Relaxed structures from a DFT study of these cases:
- an O vacancy with added H near the interface of amorphous Al2O3 on amorphous InGaZnO4
- an O vacancy near the interface of amorphous Al2O3 on amorphous InGaZnO4

They can include metastable forms and reference structures, such as a clean host or a free molecule. Learned potentials proposed many of the starting structures, and made any amorphous part.

A periodic cell (Al52Ga20HIn20O157Zn20, charge +1), relaxed in r2SCAN:
270
Lattice="11 0 0 0 11 0 0 0 25.6374" pbc="T T T"
O 7.569 9.482 0.218
O 0.278 9.915 0.227
Ga 8.292 3.754 0.303
In 2.566 3.95 0.485
O 5.689 7.184 0.639
Zn 6.951 0.257 0.683
Zn 3.549 0.542 0.676
In 9.407 9.091 1.041
Ga 5.684 5.301 1.066
O 8.953 5.334 1.085
In 3.568 7.513 1.077
O 1.384 7.719 1.135
O 5.844 3.235 1.167
In 10.937 6.144 1.169
O 3.83 5.384 1.317
O 3.084 2.206 1.64
O 9.081 2.668 1.601
Zn 10.984 2.899 1.631
O 3.329 9.819 1.597
O 0.403 0.972 1.729
Zn 1.452 9.644 1.837
O 0.918 4.48 2.183
O 5.81 0.287 2.352
O 8.771 10.613 2.439
O 9.629 7.551 2.532
Ga 5.773 2.122 2.562
O 6.378 5.568 2.856
Zn 8.428 5.825 2.938
Ga 10.346 0.312 3.062
O 4.274 7.706 3.091
Ga 2.828 2.029 3.433
Zn 8.829 2.894 3.493
O 0.378 9.739 3.492
In 4.245 9.889 3.492
O 1.023 6.724 3.725
O 7.139 2.098 3.814
O 4.579 2.69 3.888
Zn 4.965 4.702 3.952
Ga 1.324 4.883 3.974
Ga 10.708 7.996 3.975
In 7.344 10.922 4.106
O 2.887 0.374 4.178
O 9.337 4.562 4.251
Zn 2.843 7.135 4.268
In 6.003 7.329 4.289
O 1.624 3.02 4.357
O 10.088 1.478 4.464
O 5.989 9.399 4.484
O 3.192 5.207 4.568
O 7.906 6.913 4.977
Zn 1.567 10.206 5.04
O 2.925 8.847 5.131
O 8.736 10.05 5.437
Ga 5.723 2.437 5.485
O 6.158 4.25 5.509
Zn 0.112 2.955 5.635
O 10.632 8.143 5.782
O 0.84 4.907 5.915
In 8.236 5.008 5.936
O 6.612 0.917 5.951
O 5.062 6.85 6.15
In 9.731 0.544 6.426
In 2.793 4.054 6.377
O 4.158 2.342 6.588
In 8.625 8.241 6.562
Zn 0.266 6.543 6.724
O 0.772 10.753 6.735
In 3.855 8.315 6.926
O 9.731 2.618 7.019
Zn 2.759 0.938 7.07
O 1.5 2.498 7.142
O 4.131 10.422 7.311
Zn 5.626 5.412 7.391
O 9.369 6.322 7.365
O 1.718 7.694 7.619
In 6.335 10.831 7.666
O 7.396 4.445 7.778
O 7.039 8.825 7.821
Ga 0.787 9.296 7.892
O 3.99 4.519 8.032
O 8.432 0.424 8.111
In 8.065 2.56 8.462
Ga 4.405 2.722 8.547
O 6.068 1.877 8.661
In 0.251 3.057 8.734
O 10.105 9.083 8.678
Zn 8.499 5.554 8.989
O 4.171 8.35 9.031
O 3.297 1.191 9.13
Ga 3.856 10.253 9.226
O 5.938 6.105 9.331
O 1.928 9.805 9.341
O 9.432 3.848 9.561
Zn 2.281 7.649 9.58
In 6.268 8.162 9.663
O 10.872 1.252 9.771
O 5.681 10.395 9.821
O 1.684 3.934 9.94
In 9.336 10.892 9.934
Zn 1.604 0.539 10.12
Ga 9.981 7.918 10.178
O 8.334 7.045 10.259
O 4.522 3.398 10.379
Ga 4.702 5.255 10.385
O 0.521 6.997 10.399
Zn 6.113 1.289 10.575
O 8.079 1.5 10.574
O 3.242 6.434 10.76
Ga 2.823 3.015 11.133
O 9.728 9.389 11.348
In 9.328 2.862 11.504
In 1.292 5.419 11.557
O 2.145 1.417 11.723
O 3.417 9.37 11.84
Zn 7.48 6.212 11.924
O 5.914 8.397 11.949
Ga 4.241 7.46 12.029
O 10.998 3.769 12.146
O 5.435 5.822 12.108
O 5.362 1.185 12.296
O 8.087 4.399 12.363
Zn 5.042 10.318 12.397
O 2.832 4.266 12.459
O 10.063 1.264 12.928
Ga 0.951 1.295 13.101
Ga 9.793 8.873 13.128
O 8.322 7.654 13.232
Ga 2.297 9.138 13.316
O 0.555 8.269 13.436
Zn 4.431 4.58 13.453
O 3.222 7.376 13.517
Ga 5.451 2.415 13.651
O 0.716 5.614 13.668
Ga 6.716 8.385 13.754
Al 0.161 4 13.883
O 1.493 10.76 13.937
O 6.277 10.127 14.038
Al 8.082 4.185 14.069
O 1.105 2.614 14.345
O 7.482 2.498 14.351
O 9.503 9.872 14.629
Al 0.687 6.985 14.678
O 9.644 3.941 14.817
In 9.386 0.961 14.886
O 7.43 5.541 14.985
O 3.139 9.256 15.098
O 5.748 7.593 15.223
H 7.309 2.428 15.316
O 4.141 5.675 15.288
Al 3.657 7.517 15.309
O 5.248 1.468 15.367
O 10.221 7.199 15.628
Al 6.141 10.946 15.586
Al 1.972 10.441 15.676
Al 5.809 5.738 15.845
O 2.006 6.791 15.792
O 3.077 3.416 15.896
Al 1.435 2.536 16.128
Al 2.502 5.073 16.132
Al 8.629 6.486 16.055
Al 9.864 8.931 16.125
O 7.789 0.323 16.181
O 2.263 1.005 16.331
O 8.194 8.231 16.35
O 10.56 1.894 16.407
O 0.734 4.272 16.386
O 0.494 9.66 16.383
Al 4.569 2.73 16.467
Al 9.928 3.615 16.675
O 5.775 4.075 16.67
O 5.541 9.774 16.765
Al 6.519 8.245 16.921
O 8.911 5.105 17.142
O 8.05 2.758 17.156
O 6.675 6.383 17.337
O 4.007 7.673 17.288
Al 7.291 4.278 17.593
O 2.741 10.156 17.705
Al 7.88 1.121 17.775
Al 4.222 9.327 17.847
O 2.629 5.231 17.899
O 4.288 1.939 17.988
O 1.53 2.54 18.121
Al 1.005 9.571 18.101
Al 2.628 1.036 18.192
Al 2.781 6.901 18.354
O 10.258 3.467 18.515
Al 1.168 4.324 18.527
O 10.177 9.066 18.513
O 1.384 7.93 18.562
O 6.477 0.516 18.653
O 9.328 0.781 18.721
Al 10.885 1.788 18.73
O 6.754 8.497 18.696
O 0.094 5.724 18.827
O 0.863 0.187 18.855
Al 7.205 6.778 19.13
Al 9.453 5.014 19.229
O 7.464 4.702 19.3
O 8.939 6.805 19.309
Al 10.699 7.403 19.253
Al 5.112 1.485 19.515
O 4.567 9.334 19.632
Al 9.486 10.273 19.645
Al 6.386 9.954 19.805
O 3.331 0.847 19.926
O 3.471 6.764 19.975
O 1.844 4.265 20.311
O 5.956 6.37 20.324
O 0.427 1.895 20.497
O 5.994 2.783 20.462
O 8.002 10.167 20.509
Al 0.979 0.176 20.743
Al 6.149 4.606 20.779
Al 4.864 7.749 20.76
O 2.05 9.723 20.834
O 5.58 0.329 20.899
O 9.773 4.697 20.951
Al 2.943 5.465 21.04
O 0.109 7.443 20.98
Al 3.748 10.41 20.982
O 10.445 10.343 21.08
Al 1.3 3.023 21.459
O 6.229 8.755 21.452
O 4.371 4.556 21.611
Al 6.604 1.647 21.831
Al 0.069 5.768 21.822
Al 1.658 8.156 21.767
O 3.636 8.304 22.005
Al 7.599 9.613 22.143
O 1.847 6.288 22.158
O 8.266 2.338 22.251
O 7.183 4.853 22.29
Al 8.863 4.192 22.395
O 1.01 0.424 22.549
O 2.684 2.454 22.484
O 0.462 3.997 22.64
O 3.868 10.937 22.774
Al 4.137 3.364 22.906
Al 10.606 10.222 22.878
O 6.996 0.098 23.019
O 9.062 9.071 22.999
O 5.606 2.392 23.127
O 9.789 5.935 23.093
Al 2.47 0.86 23.311
O 0.755 8.825 23.27
O 5.021 6.449 23.554
Al 4.145 7.922 23.633
Al 6.571 5.762 23.696
Al 9.278 7.454 23.768
Al 5.353 10.836 23.753
Al 8.707 1.72 23.873
O 10 0.531 24.186
O 9.315 3.544 24.198
O 7.576 7.161 24.191
Al 0.098 3.95 24.329
O 5.363 9.128 24.25
O 4.052 3.48 24.674
O 2.829 8.048 24.766
O 2.149 0.55 24.972
Al 5.711 2.654 25.016
Al 1.043 8.386 25.011
O 6.681 4.607 25.081
O 5.202 0.818 25.24
O 7.503 1.961 25.179
O 0.99 5.164 25.218
O 10.261 7.661 25.236
Al 6.558 8.223 25.199
O 0.585 2.589 25.339
Al 0.441 0.751 25.495

A periodic cell (Al52Ga20HIn20O157Zn20, charge +2, net moment 1 μB), relaxed in r2SCAN:
270
Lattice="11 0 0 0 11 0 0 0 25.6374" pbc="T T T"
O 0.291 9.908 0.224
Ga 8.277 3.726 0.319
O 7.568 9.466 0.259
O 5.558 7.121 0.38
In 2.573 3.918 0.463
Zn 6.986 0.262 0.724
Zn 3.603 0.516 0.688
Ga 5.679 5.29 1.014
O 8.9 5.332 1.048
O 5.947 3.265 1.138
In 3.529 7.477 1.117
In 9.423 9.096 1.064
In 10.915 6.13 1.193
O 1.373 7.712 1.152
O 3.829 5.342 1.326
O 3.146 2.2 1.628
O 9.114 2.656 1.598
O 3.327 9.807 1.609
O 0.443 0.962 1.733
Zn 0.009 2.886 1.651
Zn 1.451 9.653 1.851
O 0.911 4.484 2.181
O 5.789 0.314 2.341
O 8.755 10.655 2.402
Ga 5.754 2.152 2.534
O 9.614 7.543 2.534
O 6.366 5.638 2.787
Zn 8.397 5.834 2.917
Ga 10.334 0.335 3.048
O 4.299 7.709 3.082
Ga 2.835 2.051 3.423
Zn 8.828 2.92 3.486
O 0.342 9.744 3.476
In 4.234 9.908 3.505
O 1.012 6.741 3.708
O 7.128 2.136 3.777
O 4.577 2.747 3.854
Zn 4.955 4.761 3.9
Ga 1.312 4.901 3.966
Ga 10.689 7.996 3.985
In 7.336 10.961 4.096
O 2.888 0.408 4.202
O 9.326 4.598 4.225
O 1.62 3.036 4.334
Zn 2.836 7.151 4.251
In 6.012 7.365 4.315
O 10.077 1.504 4.442
O 5.982 9.438 4.488
O 3.182 5.234 4.553
O 7.915 6.951 4.981
Zn 1.538 10.219 5.008
O 2.908 8.866 5.1
Ga 5.732 2.499 5.44
O 8.729 10.072 5.416
O 6.155 4.314 5.468
Zn 0.105 2.972 5.612
O 10.644 8.167 5.794
O 6.632 0.989 5.922
O 0.823 4.926 5.896
In 8.244 5.045 5.928
O 5.053 6.872 6.154
In 9.716 0.569 6.409
In 2.782 4.096 6.362
O 4.155 2.383 6.538
In 8.629 8.278 6.571
Zn 0.25 6.545 6.74
O 0.76 10.78 6.704
Zn 2.737 0.977 6.949
In 3.81 8.313 6.907
O 9.726 2.641 7.005
O 1.489 2.529 7.111
O 4.127 10.455 7.235
Zn 5.611 5.411 7.364
O 9.353 6.351 7.381
O 1.715 7.697 7.615
In 6.311 10.89 7.611
O 7.38 4.467 7.763
O 7.004 8.902 7.79
Ga 0.749 9.294 7.828
O 3.973 4.533 8.039
O 8.406 0.46 8.108
In 8.053 2.587 8.428
Ga 4.375 2.736 8.495
O 6.043 1.888 8.616
O 10.072 9.082 8.637
In 0.24 3.056 8.709
Zn 8.476 5.566 9
O 4.144 8.393 9.019
O 3.238 1.249 9.08
Ga 3.775 10.315 9.095
O 5.921 6.108 9.316
O 1.888 9.846 9.274
O 9.426 3.86 9.551
Zn 2.264 7.68 9.597
In 6.259 8.159 9.576
O 10.793 1.301 9.835
O 1.718 3.868 9.94
O 5.506 10.478 9.912
In 9.271 10.889 9.934
Zn 1.528 0.561 10.076
Ga 9.975 7.913 10.136
O 8.309 7.064 10.28
O 4.585 3.371 10.386
Ga 4.72 5.257 10.402
O 0.509 6.967 10.364
Zn 6.058 1.473 10.562
O 8.012 1.51 10.625
O 3.238 6.423 10.775
Ga 2.881 2.948 11.115
O 9.774 9.38 11.325
In 9.338 2.851 11.472
In 1.265 5.348 11.478
O 2.187 1.346 11.709
O 3.178 9.248 11.799
Zn 4.775 10.345 11.828
Zn 7.484 6.292 12.003
Ga 4.212 7.552 12.003
O 0.028 3.701 12.138
O 5.436 5.906 12.115
O 5.771 8.64 12.177
O 5.254 1.14 12.301
O 8.11 4.437 12.352
O 2.836 4.183 12.46
O 10.089 1.253 12.956
Ga 0.987 1.286 13.088
Ga 9.771 8.852 13.091
O 8.195 7.79 13.265
O 0.552 8.228 13.418
Ga 2.208 9.151 13.362
Zn 3.95 5.265 13.455
O 0.745 5.57 13.628
O 3.309 7.248 13.562
Ga 5.995 1.141 13.907
Al 0.182 3.957 13.872
Ga 6.647 8.662 13.872
Al 8.099 4.165 14.04
O 1.47 10.771 14.018
O 7.365 2.502 14.319
O 1.117 2.576 14.374
O 6.479 10.428 14.476
Al 0.698 6.937 14.643
O 9.552 9.848 14.595
O 9.652 3.868 14.795
In 9.617 0.9 14.951
O 7.454 5.525 14.974
O 3.102 9.211 15.083
H 7.349 2.475 15.306
O 5.767 7.651 15.29
O 4.178 5.682 15.369
Al 3.657 7.521 15.396
O 5.346 1.442 15.616
O 10.225 7.202 15.555
Al 5.858 5.754 15.849
O 2.003 6.755 15.775
Al 2.001 10.423 15.769
O 3.106 3.441 15.895
Al 8.661 6.502 16.025
Al 9.88 8.926 16.077
Al 1.481 2.531 16.158
Al 2.474 5.07 16.219
O 8.119 0.318 16.341
Al 6.322 0.112 16.364
O 2.313 1.006 16.382
O 0.757 4.272 16.376
O 8.229 8.23 16.407
O 0.481 9.655 16.45
O 10.643 1.894 16.502
Al 4.582 2.784 16.546
Al 9.975 3.644 16.679
O 5.831 4.079 16.65
O 5.543 9.684 16.948
O 8.194 2.872 17.032
Al 6.55 8.193 16.993
O 9.001 5.17 17.127
O 6.724 6.333 17.35
O 3.987 7.611 17.357
Al 7.365 4.351 17.54
O 2.742 10.105 17.693
Al 8.115 1.31 17.805
O 2.647 5.215 17.976
Al 4.194 9.245 17.969
O 4.208 2.05 18.072
O 6.465 0.84 18.161
O 1.563 2.555 18.171
Al 1.021 9.536 18.181
Al 2.647 1.031 18.254
O 10.288 3.474 18.542
Al 2.847 6.853 18.524
Al 1.2 4.307 18.627
O 1.441 7.889 18.64
O 10.251 9.059 18.648
Al 10.944 1.804 18.772
O 6.768 8.386 18.762
O 0.902 0.198 18.882
O 9.364 0.85 18.908
O 0.141 5.709 18.904
Al 7.253 6.702 19.178
O 7.535 4.659 19.274
Al 9.498 4.997 19.278
Al 10.727 7.386 19.325
Al 5.187 1.448 19.443
O 8.977 6.774 19.366
O 4.567 9.284 19.7
Al 9.491 10.259 19.705
O 3.437 0.71 19.935
Al 6.344 9.638 20.003
O 3.546 6.688 20.148
O 6.044 2.755 20.434
O 1.862 4.227 20.382
O 6.031 6.273 20.375
O 0.453 1.887 20.541
O 8.021 9.934 20.493
O 5.904 0.313 20.674
Al 0.937 0.164 20.78
Al 6.203 4.522 20.772
O 1.916 9.648 20.781
O 9.801 4.663 20.997
Al 3.622 10.193 20.986
Al 2.95 5.384 21.149
O 0.091 7.403 21.059
Al 4.95 7.429 21.229
O 10.383 10.41 21.172
Al 1.309 2.992 21.524
O 6.246 8.679 21.583
O 4.406 4.477 21.652
Al 6.702 1.6 21.756
Al 1.618 8.119 21.813
Al 0.076 5.734 21.883
O 3.572 8.445 22.041
O 8.316 2.328 22.249
O 1.86 6.269 22.225
Al 7.674 9.568 22.193
O 7.197 4.811 22.291
Al 8.879 4.177 22.436
O 2.695 2.405 22.5
O 1.068 0.364 22.572
O 0.494 3.99 22.689
O 3.954 10.953 22.683
Al 4.181 3.245 22.885
Al 10.629 10.212 22.943
O 7.071 0.074 22.99
O 5.08 6.678 23.038
O 5.631 2.247 23.087
O 9.777 5.897 23.139
O 9.107 9.047 23.073
Al 2.533 0.807 23.306
O 0.769 8.806 23.309
Al 6.527 5.806 23.606
Al 4.13 8.062 23.669
Al 5.414 10.931 23.718
Al 9.274 7.418 23.813
Al 8.746 1.714 23.874
O 10.044 0.539 24.204
O 9.339 3.52 24.22
O 7.536 7.183 24.151
O 5.369 9.212 24.264
Al 0.109 3.945 24.37
O 4.096 3.465 24.639
O 2.831 8.003 24.79
O 2.207 0.514 24.97
Al 5.752 2.662 24.994
O 6.595 4.632 24.973
Al 1.039 8.36 25.043
O 5.238 0.839 25.246
O 7.529 1.968 25.165
O 0.994 5.173 25.236
Al 6.557 8.265 25.183
O 10.254 7.641 25.27
O 0.656 2.585 25.353
Al 0.497 0.744 25.505

A periodic cell (Al52Ga20HIn20O157Zn20, charge +1), relaxed in r2SCAN:
270
Lattice="11 0 0 0 11 0 0 0 25.6374" pbc="T T T"
O 7.569 9.477 0.226
O 0.276 9.914 0.239
Ga 8.3 3.751 0.302
In 2.577 3.951 0.489
Zn 6.946 0.25 0.688
Zn 3.546 0.544 0.681
O 5.706 7.184 0.654
In 9.409 9.091 1.039
Ga 5.695 5.301 1.065
O 8.974 5.326 1.087
In 3.585 7.518 1.075
O 1.396 7.72 1.136
O 5.845 3.233 1.173
In 10.951 6.145 1.163
O 3.841 5.386 1.325
O 9.085 2.662 1.602
Zn 10.988 2.897 1.625
O 3.337 9.83 1.617
O 0.411 0.974 1.735
O 3.089 2.207 1.653
Zn 1.46 9.646 1.835
O 0.931 4.471 2.181
O 5.825 0.297 2.371
O 8.78 10.614 2.447
O 9.632 7.553 2.53
Ga 5.787 2.132 2.574
O 6.401 5.566 2.857
Zn 8.448 5.822 2.934
Ga 10.353 0.318 3.068
O 4.307 7.712 3.084
Ga 2.841 2.035 3.444
Zn 8.851 2.897 3.492
O 0.384 9.744 3.485
In 4.258 9.896 3.508
O 1.032 6.726 3.701
O 7.153 2.125 3.826
O 4.593 2.708 3.901
Zn 4.986 4.718 3.949
Ga 1.322 4.889 3.965
Ga 10.72 7.998 3.962
In 7.359 10.933 4.106
O 2.91 0.394 4.222
O 9.387 4.564 4.24
Zn 2.857 7.134 4.224
In 6.041 7.338 4.279
O 1.648 3.032 4.383
O 10.107 1.488 4.47
O 6.011 9.402 4.486
O 3.207 5.215 4.558
O 7.938 6.909 4.99
Zn 1.566 10.2 5.027
O 2.918 8.839 5.097
Ga 5.746 2.466 5.487
O 6.188 4.276 5.526
O 8.745 10.08 5.461
Zn 0.118 2.981 5.649
O 10.664 8.167 5.766
O 6.591 0.923 5.928
O 0.854 4.939 5.904
In 8.331 5.01 5.947
O 5.07 6.858 6.125
In 2.79 4.071 6.345
In 9.752 0.574 6.446
O 4.17 2.416 6.609
In 8.668 8.252 6.565
Zn 0.316 6.58 6.732
O 0.801 10.782 6.724
In 3.844 8.316 6.895
Zn 2.747 0.956 7.013
O 9.735 2.661 7.019
O 1.516 2.551 7.165
O 4.116 10.434 7.224
Zn 5.735 5.434 7.304
O 9.433 6.332 7.367
O 1.735 7.718 7.632
In 6.376 10.83 7.626
O 7.459 4.486 7.785
O 7.058 8.815 7.786
Ga 0.803 9.328 7.888
O 4.005 4.596 8.03
O 8.449 0.447 8.121
In 8.102 2.59 8.501
O 6.101 1.939 8.639
Ga 4.411 2.677 8.554
O 10.126 9.093 8.662
In 0.285 3.079 8.785
Zn 8.587 5.555 9.004
O 4.17 8.367 8.991
O 3.3 1.186 9.07
Ga 3.872 10.278 9.127
O 5.906 6.111 9.336
O 1.95 9.819 9.336
O 9.478 3.851 9.62
Zn 2.27 7.746 9.649
In 6.285 8.168 9.622
O 10.937 1.209 9.66
O 5.684 10.464 9.674
Ga 4.353 5.276 9.801
O 1.72 4 9.988
In 9.367 10.927 9.958
Zn 1.658 0.556 10.132
O 8.37 7.053 10.23
Ga 10.005 7.943 10.175
O 4.465 3.473 10.335
O 0.546 7.011 10.42
Zn 6.152 1.243 10.529
O 8.095 1.529 10.566
O 3.311 6.463 10.765
Ga 2.856 3.07 11.228
O 9.747 9.405 11.335
In 9.286 2.872 11.625
In 1.184 5.393 11.613
O 2.162 1.454 11.72
O 5.901 8.63 11.698
O 3.355 9.358 11.853
Zn 7.616 6.264 11.953
Ga 4.29 7.587 11.963
O 5.271 1.213 12.203
O 0.016 3.701 12.248
O 8.106 4.475 12.375
Zn 5.004 10.338 12.396
O 2.831 4.339 12.529
O 5.703 6.392 12.73
O 10.056 1.172 12.847
Ga 0.916 1.258 13.066
Ga 9.735 8.932 13.137
O 8.285 7.719 13.222
Ga 2.249 9.092 13.326
Zn 4.231 5.212 13.414
O 0.509 8.267 13.44
O 3.268 7.316 13.496
Ga 6.524 8.156 13.643
Ga 5.777 2.17 13.657
H 5.284 3.691 13.651
O 0.596 5.629 13.655
O 1.496 10.736 13.907
O 7.594 2.357 13.972
Al 0.185 3.984 14.049
O 6.145 9.975 14.029
Al 8.027 4.089 14.07
O 1.11 2.523 14.329
O 9.486 9.946 14.626
Al 0.63 6.985 14.685
In 9.231 1.075 14.821
O 9.577 3.794 14.829
O 7.43 5.476 15.023
O 3.083 9.208 15.097
O 5.248 1.419 15.307
O 5.712 7.559 15.322
O 4.116 5.662 15.372
Al 3.634 7.501 15.358
O 10.177 7.208 15.63
Al 6.115 10.861 15.565
Al 1.925 10.42 15.65
O 1.975 6.754 15.76
O 3.084 3.382 15.881
Al 5.81 5.719 15.875
Al 1.436 2.492 16.099
O 0.703 4.246 16.116
Al 2.455 5.027 16.128
Al 8.603 6.474 16.083
Al 9.818 8.958 16.081
O 7.739 0.287 16.174
O 2.265 0.965 16.326
O 10.555 1.852 16.438
Al 4.58 2.692 16.434
O 8.179 8.231 16.381
O 0.467 9.631 16.385
Al 9.879 3.555 16.677
O 5.778 4.037 16.664
O 5.504 9.753 16.795
Al 6.506 8.233 16.932
O 8.1 2.75 17.21
O 8.935 5.093 17.165
O 3.95 7.643 17.318
O 6.694 6.347 17.362
Al 7.297 4.255 17.59
O 2.722 10.13 17.726
Al 7.868 1.097 17.753
O 2.537 5.192 17.894
Al 4.19 9.293 17.872
O 4.303 1.892 17.954
O 1.54 2.547 18.079
Al 0.982 9.552 18.1
Al 2.629 1.012 18.173
Al 2.733 6.858 18.371
O 10.317 3.477 18.506
O 1.365 7.916 18.582
O 10.179 9.061 18.565
O 6.481 0.497 18.669
O 9.313 0.765 18.719
Al 10.878 1.757 18.66
Al 1.163 4.277 18.66
O 6.728 8.47 18.713
O 0.861 0.181 18.842
O 0.111 5.711 18.894
Al 7.202 6.756 19.141
Al 9.451 5.006 19.223
O 7.463 4.684 19.307
O 8.936 6.793 19.32
Al 10.687 7.403 19.28
Al 5.114 1.47 19.501
O 4.553 9.317 19.652
Al 9.472 10.274 19.659
Al 6.378 9.939 19.808
O 3.331 0.852 19.915
O 3.461 6.722 19.977
O 5.951 6.352 20.338
O 1.876 4.223 20.363
O 0.435 1.897 20.459
O 5.983 2.769 20.468
O 7.99 10.146 20.521
Al 0.969 0.18 20.73
Al 6.154 4.59 20.783
Al 4.854 7.734 20.758
O 5.568 0.317 20.905
O 2.047 9.731 20.854
O 9.764 4.684 20.953
O 0.094 7.448 21.011
Al 3.745 10.422 20.976
Al 2.95 5.452 21.081
O 10.434 10.36 21.092
Al 1.294 2.976 21.49
O 6.214 8.738 21.472
O 4.382 4.55 21.643
Al 6.599 1.631 21.829
Al 0.056 5.759 21.823
Al 1.653 8.152 21.777
O 3.619 8.258 22.01
O 1.828 6.271 22.171
Al 7.592 9.594 22.151
O 8.261 2.323 22.257
O 7.184 4.838 22.299
Al 8.863 4.17 22.397
O 0.998 0.455 22.544
O 2.691 2.439 22.51
O 0.443 3.968 22.644
O 3.863 10.915 22.78
Al 4.144 3.347 22.92
Al 10.603 10.228 22.879
O 6.996 0.086 23.025
O 9.063 9.064 23.006
O 5.607 2.368 23.138
O 9.79 5.918 23.107
Al 2.467 0.841 23.316
O 0.763 8.844 23.28
O 5.026 6.441 23.594
Al 4.149 7.914 23.636
Al 6.578 5.754 23.7
Al 9.285 7.446 23.769
Al 5.351 10.829 23.756
Al 8.697 1.704 23.878
O 9.997 0.523 24.197
O 9.311 3.528 24.208
O 7.583 7.155 24.194
Al 0.095 3.943 24.334
O 5.365 9.121 24.257
O 4.063 3.473 24.688
O 2.835 8.054 24.772
O 2.146 0.533 24.979
Al 5.714 2.639 25.026
Al 1.049 8.392 25.014
O 6.695 4.604 25.091
O 5.199 0.805 25.25
O 7.5 1.948 25.19
O 0.998 5.154 25.217
O 10.271 7.658 25.236
Al 6.563 8.216 25.198
O 0.59 2.582 25.343
Al 0.439 0.748 25.5
